Relaxed structures: P42/nmc HgI2(001) on P42/nmc HfO2(001)

5 cells of HgI2(001) on 8 of HfO2(001), with [2-10] along [110]; the film is strained by +2.4% and +2.4% in the plane and −3.2% along its normal. The learned potential PET-MAD placed the film on the substrate, for up to three pairs of terminations. DFT then relaxed up to 6 Å on each side of the interface, with the rest of the substrate held and the rest of the film rigid, and the same atoms of each slab alone.

The interface (56 Hf, 20 Hg, 40 I and 112 O atoms), relaxed in r2SCAN+rVV10:
228
Lattice="7.1284 7.1284 0 -7.1284 7.1284 0 0 0 56" pbc="T T F"
O -1.809 3.572 7.001
O 1.755 3.572 7.001
O -5.373 7.136 7.001
O -1.809 7.136 7.001
O 1.755 7.136 7.001
O 5.319 7.136 7.001
O -1.809 10.7 7.001
O 1.755 10.7 7.001
Hf 1.76 1.789 7.945
Hf -1.805 5.354 7.945
Hf 1.76 5.354 7.945
Hf 5.324 5.354 7.945
Hf -1.805 8.918 7.945
Hf 1.76 8.918 7.945
Hf 5.324 8.918 7.945
Hf 1.76 12.482 7.945
O -0.021 1.791 8.879
O -3.586 5.355 8.879
O -0.022 5.355 8.879
O 3.543 5.355 8.879
O -3.586 8.92 8.879
O -0.021 8.92 8.879
O 3.543 8.92 8.879
O -0.021 12.484 8.879
O -1.803 3.571 9.61
O 1.761 3.571 9.61
O -5.367 7.135 9.61
O -1.803 7.135 9.61
O 1.761 7.135 9.61
O 5.325 7.135 9.61
O -1.803 10.699 9.61
O 1.761 10.699 9.61
Hf -0.024 3.565 10.584
Hf 3.541 3.565 10.584
Hf -3.588 7.129 10.584
Hf -0.024 7.129 10.584
Hf 3.541 7.129 10.584
Hf 7.105 7.129 10.584
Hf -0.024 10.693 10.584
Hf 3.541 10.693 10.584
O -0.004 1.783 11.582
O -3.569 5.347 11.582
O -0.004 5.347 11.582
O 3.56 5.347 11.582
O -3.569 8.911 11.582
O -0.004 8.911 11.582
O 3.56 8.911 11.582
O -0.004 12.476 11.582
O -1.78 3.565 12.18
O 1.784 3.564 12.18
O -5.345 7.129 12.18
O -1.78 7.129 12.18
O 1.784 7.129 12.18
O 5.348 7.129 12.18
O -1.78 10.693 12.18
O 1.784 10.693 12.18
Hf -1.782 1.782 13.194
Hf 1.782 1.782 13.194
Hf -5.346 5.346 13.194
Hf -1.782 5.346 13.194
Hf 1.782 5.346 13.194
Hf 5.346 5.346 13.194
Hf -1.782 8.911 13.194
Hf 1.782 8.911 13.194
O 0 1.782 14.232
O -3.564 5.346 14.232
O 0 5.346 14.232
O 3.564 5.346 14.232
O -3.564 8.911 14.232
O 0 8.911 14.232
O 3.564 8.911 14.232
O 0 12.475 14.232
O -1.782 3.564 14.731
O 1.782 3.564 14.731
O -5.346 7.129 14.731
O -1.782 7.128 14.731
O 1.782 7.129 14.731
O 5.346 7.128 14.731
O -1.782 10.693 14.731
O 1.782 10.693 14.731
Hf 0 0 15.77
Hf -3.564 3.564 15.77
Hf 0 3.564 15.77
Hf 3.564 3.564 15.77
Hf -3.564 7.129 15.77
Hf 0 7.128 15.77
Hf 3.564 7.128 15.77
Hf 0 10.693 15.77
O 0 1.782 16.808
O -3.564 5.346 16.808
O 0 5.346 16.808
O 3.564 5.346 16.808
O -3.564 8.911 16.808
O 0 8.911 16.808
O 3.564 8.911 16.808
O 0 12.475 16.808
O -1.782 3.564 17.308
O 1.782 3.564 17.308
O -5.346 7.129 17.308
O -1.782 7.128 17.308
O 1.782 7.129 17.308
O 5.346 7.128 17.308
O -1.782 10.693 17.308
O 1.782 10.693 17.308
Hf -1.782 1.782 18.346
Hf 1.782 1.782 18.346
Hf -5.346 5.346 18.346
Hf -1.782 5.346 18.346
Hf 1.782 5.346 18.346
Hf 5.346 5.346 18.346
Hf -1.782 8.911 18.346
Hf 1.782 8.911 18.346
O 0.004 1.812 19.361
O -0.006 5.335 19.355
O -3.569 5.384 19.352
O 3.563 5.365 19.352
O -3.556 8.918 19.359
O 0.009 8.928 19.361
O 3.568 8.903 19.362
O -0.001 12.483 19.354
O 1.776 3.576 19.938
O -1.788 7.141 19.946
O 5.339 7.134 19.941
O -5.368 7.153 19.949
O -1.795 10.709 19.945
O 1.774 10.714 19.948
O -1.818 3.578 19.957
O 1.755 7.12 19.955
Hf 0.006 3.553 20.923
Hf -3.556 7.141 20.933
Hf 3.573 7.136 20.93
Hf -3.557 10.691 20.94
Hf 0.008 10.7 20.941
Hf 0.003 0.019 20.951
Hf 0 7.134 20.959
Hf 3.558 10.682 20.967
O -0.428 1.792 21.871
O -0.211 5.332 21.887
O -3.735 5.361 21.885
O 3.376 5.352 21.881
O -3.935 8.917 21.876
O -0.359 8.926 21.881
O 3.138 8.898 21.87
O -0.159 12.488 21.886
O 1.417 3.549 22.687
O -5.701 7.148 22.715
O -2.113 7.143 22.712
O 1.384 7.12 22.743
O 4.98 7.134 22.711
O -2.116 10.712 22.696
O 1.449 10.71 22.73
O -2.197 3.547 22.755
Hf -1.756 1.776 23.63
Hf 1.095 5.324 23.63
Hf -2.449 5.359 23.636
Hf 4.668 5.351 23.636
Hf -5.302 8.92 23.611
Hf -1.74 8.931 23.596
Hf 1.8 8.909 23.609
Hf 1.118 12.492 23.648
O 0.01 1.778 24.525
O 2.9 5.29 24.528
O 3.536 8.85 24.543
O -3.542 8.962 24.52
O -0.646 12.51 24.538
O -0.646 5.307 24.567
O -4.189 5.418 24.56
O -0.012 8.95 24.553
I -0.264 7.084 27.403
I 1.163 11.308 27.45
I -1.721 2.848 27.464
I 4.045 5.679 27.567
I -4.574 8.461 27.557
Hg 3.32 3.491 29.23
Hg -0.933 4.989 29.159
Hg -5.262 6.283 29.221
Hg 4.786 7.845 29.232
Hg 0.459 9.154 29.165
I 1.159 4.236 30.898
I -3.088 5.618 30.892
I 6.887 7.065 30.94
I 2.598 8.525 30.897
I -1.652 9.904 30.898
I -1.672 2.791 33.488
I 4.031 5.643 33.488
I -0.246 7.069 33.488
I -4.523 8.494 33.488
I 1.18 11.346 33.488
Hg 0.469 2.072 35.203
Hg 1.895 6.349 35.203
Hg -2.382 7.775 35.203
Hg 3.321 10.626 35.203
Hg -0.956 12.052 35.203
I 1.167 4.218 36.918
I -3.11 5.643 36.918
I 6.87 7.069 36.918
I 2.593 8.495 36.918
I -1.684 9.92 36.918
I -1.666 2.786 39.572
I 4.037 5.637 39.572
I -0.24 7.063 39.572
I -4.517 8.489 39.572
I 1.186 11.34 39.572
Hg 3.31 3.504 41.285
Hg -0.967 4.929 41.285
Hg -5.244 6.355 41.285
Hg 4.736 7.781 41.285
Hg 0.459 9.206 41.285
I 1.177 4.213 43.001
I -3.101 5.639 43.001
I 6.879 7.064 43.001
I 2.602 8.49 43.001
I -1.675 9.916 43.001
I -1.666 2.795 45.582
I 4.037 5.647 45.582
I -0.24 7.072 45.582
I -4.517 8.498 45.582
I 1.185 11.349 45.582
Hg 0.469 2.067 47.295
Hg 1.895 6.344 47.295
Hg -2.382 7.77 47.295
Hg 3.321 10.621 47.295
Hg -0.956 12.047 47.295
I 1.166 4.215 49.008
I -3.111 5.641 49.008
I 6.869 7.066 49.008
I 2.591 8.492 49.008
I -1.686 9.918 49.008

The strained slab of P42/nmc HgI2(001) alone (20 Hg and 40 I atoms), relaxed in r2SCAN+rVV10:
60
Lattice="7.1284 7.1284 0 -7.1284 7.1284 0 0 0 34.56" pbc="T T F"
I -1.68 2.79 6.512
I 4.023 5.641 6.511
I -0.255 7.068 6.511
I -4.532 8.493 6.51
I 1.17 11.343 6.51
Hg 3.325 3.497 8.222
Hg -0.951 4.922 8.225
Hg -5.232 6.347 8.223
Hg 4.747 7.773 8.225
Hg 0.473 9.197 8.225
I 1.188 4.22 9.938
I -3.091 5.649 9.938
I 6.887 7.071 9.941
I 2.61 8.498 9.942
I -1.667 9.925 9.941
I -1.668 2.788 12.53
I 4.035 5.64 12.53
I -0.242 7.065 12.53
I -4.519 8.491 12.53
I 1.184 11.342 12.53
Hg 0.473 2.069 14.245
Hg 1.899 6.346 14.245
Hg -2.378 7.771 14.245
Hg 3.325 10.623 14.245
Hg -0.952 12.048 14.245
I 1.171 4.214 15.96
I -3.106 5.64 15.96
I 6.874 7.066 15.96
I 2.597 8.491 15.96
I -1.68 9.917 15.96
I -1.662 2.783 18.614
I 4.041 5.634 18.614
I -0.236 7.06 18.614
I -4.513 8.486 18.614
I 1.19 11.337 18.614
Hg 3.314 3.5 20.327
Hg -0.963 4.926 20.327
Hg -5.24 6.352 20.327
Hg 4.74 7.778 20.327
Hg 0.463 9.203 20.327
I 1.181 4.21 22.043
I -3.097 5.636 22.043
I 6.883 7.061 22.043
I 2.606 8.487 22.043
I -1.671 9.913 22.043
I -1.662 2.792 24.624
I 4.041 5.643 24.624
I -0.236 7.069 24.624
I -4.513 8.495 24.624
I 1.189 11.346 24.624
Hg 0.473 2.064 26.337
Hg 1.899 6.341 26.337
Hg -2.378 7.766 26.337
Hg 3.325 10.618 26.337
Hg -0.952 12.044 26.337
I 1.17 4.212 28.05
I -3.107 5.638 28.05
I 6.872 7.063 28.05
I 2.596 8.489 28.05
I -1.682 9.915 28.05
